Relaxed crystal structures

In14CrGe6S28 (P1), relaxed in r2SCANh:
{"group": "P1", "cell": {"a": 10.158, "b": 11.306, "c": 12.282, "alpha": 94.29, "beta": 114.14, "gamma": 112.01}, "sites": [["In", "1a", 0, 0, 0], ["Cr", "1a", 0.2524, 0.2482, 0.2787], ["In", "1a", 0.6984, 0.7209, 0.7188], ["Ge", "1a", 0.7104, 0.8576, 0.1367], ["Ge", "1a", 0.2945, 0.1359, 0.8663], ["Ge", "1a", 0.3733, 0.658, 0.2746], ["Ge", "1a", 0.5813, 0.2769, 0.7297], ["Ge", "1a", 0.1175, 0.5364, 0.4222], ["Ge", "1a", 0.8227, 0.4038, 0.5496], ["In", "1a", 0.9793, 0.1155, 0.4252], ["In", "1a", 0.9851, 0.8647, 0.5842], ["In", "1a", 0.6985, 0.9841, 0.5654], ["In", "1a", 0.2654, 0.0063, 0.4379], ["In", "1a", 0.4175, 0.8443, 0.7156], ["In", "1a", 0.533, 0.1326, 0.2751], ["In", "1a", 0.132, 0.6985, 0.8556], ["In", "1a", 0.8465, 0.2869, 0.1453], ["In", "1a", 0.8502, 0.5661, 0.0044], ["In", "1a", 0.1319, 0.4248, -0.0018], ["In", "1a", 0.5765, 0.419, 0.158], ["In", "1a", 0.4119, 0.5757, 0.8606], ["S", "1a", 0.247, 0.0255, 0.2278], ["S", "1a", 0.7387, 0.9533, 0.79], ["S", "1a", 0.973, 0.8811, 0.3765], ["S", "1a", 0.0089, 0.0928, 0.6406], ["S", "1a", 0.6915, 0.7455, 0.5176], ["S", "1a", 0.2785, 0.2296, 0.4829], ["S", "1a", 0.4082, 0.606, 0.6608], ["S", "1a", 0.5755, 0.3621, 0.3564], ["S", "1a", 0.1203, 0.4603, 0.7987], ["S", "1a", 0.8762, 0.522, 0.2184], ["S", "1a", 0.8309, 0.3217, 0.9396], ["S", "1a", 0.1556, 0.6587, 0.0752], ["S", "1a", 0.5438, 0.1818, 0.0817], ["S", "1a", 0.4511, 0.8072, 0.9335], ["S", "1a", 0.8978, 0.0867, 0.1659], ["S", "1a", 0.1186, 0.9235, 0.8739], ["S", "1a", 0.6579, 0.9869, 0.3404], ["S", "1a", 0.3981, 0.066, 0.7397], ["S", "1a", 0.3904, 0.8582, 0.4981], ["S", "1a", 0.6666, 0.2019, 0.5885], ["S", "1a", 0.1075, 0.7136, 0.6385], ["S", "1a", 0.9319, 0.3254, 0.4209], ["S", "1a", 0.8239, 0.5741, 0.7836], ["S", "1a", 0.1857, 0.4366, 0.2806], ["S", "1a", 0.5427, 0.4349, 0.9325], ["S", "1a", 0.4529, 0.5759, 0.1388], ["S", "1a", 0.1986, 0.2408, 0.0623], ["S", "1a", 0.8186, 0.7834, 0.0155]]}

In14CrGe6S28 (P-1), relaxed in r2SCANh:
{"group": "P-1", "cell": {"a": 10.04, "b": 11.437, "c": 12.082, "alpha": 96.32, "beta": 114.65, "gamma": 112.57}, "sites": [["Cr", "1a", 0, 0, 0], ["Ge", "2i", 0.6956, 0.849, 0.146], ["Ge", "2i", 0.4313, 0.7121, 0.3086], ["Ge", "2i", 0.148, 0.5572, 0.432], ["In", "2i", 0.2777, 0.2724, 0.2719], ["In", "2i", 0.9883, 0.1207, 0.4176], ["In", "2i", 0.7137, 0.9925, 0.5834], ["In", "2i", 0.4267, 0.846, 0.7171], ["In", "2i", 0.1401, 0.7065, 0.8555], ["In", "2i", 0.8461, 0.5468, 0.9939], ["In", "2i", 0.5627, 0.4147, 0.1308], ["S", "2i", 0.2574, 0.0308, 0.2015], ["S", "2i", 0.9832, 0.8914, 0.3635], ["S", "2i", 0.6942, 0.7589, 0.5107], ["S", "2i", 0.4048, 0.6116, 0.6492], ["S", "2i", 0.129, 0.4712, 0.7939], ["S", "2i", 0.8461, 0.3242, 0.9349], ["S", "2i", 0.551, 0.1756, 0.0687], ["S", "2i", 0.9551, 0.1159, 0.1577], ["S", "2i", 0.6579, 0.9721, 0.3047], ["S", "2i", 0.3748, 0.8324, 0.4712], ["S", "2i", 0.0617, 0.6822, 0.6114], ["S", "2i", 0.759, 0.5141, 0.7087], ["S", "2i", 0.4935, 0.3828, 0.8741], ["S", "2i", 0.2371, 0.2747, 0.0415]]}
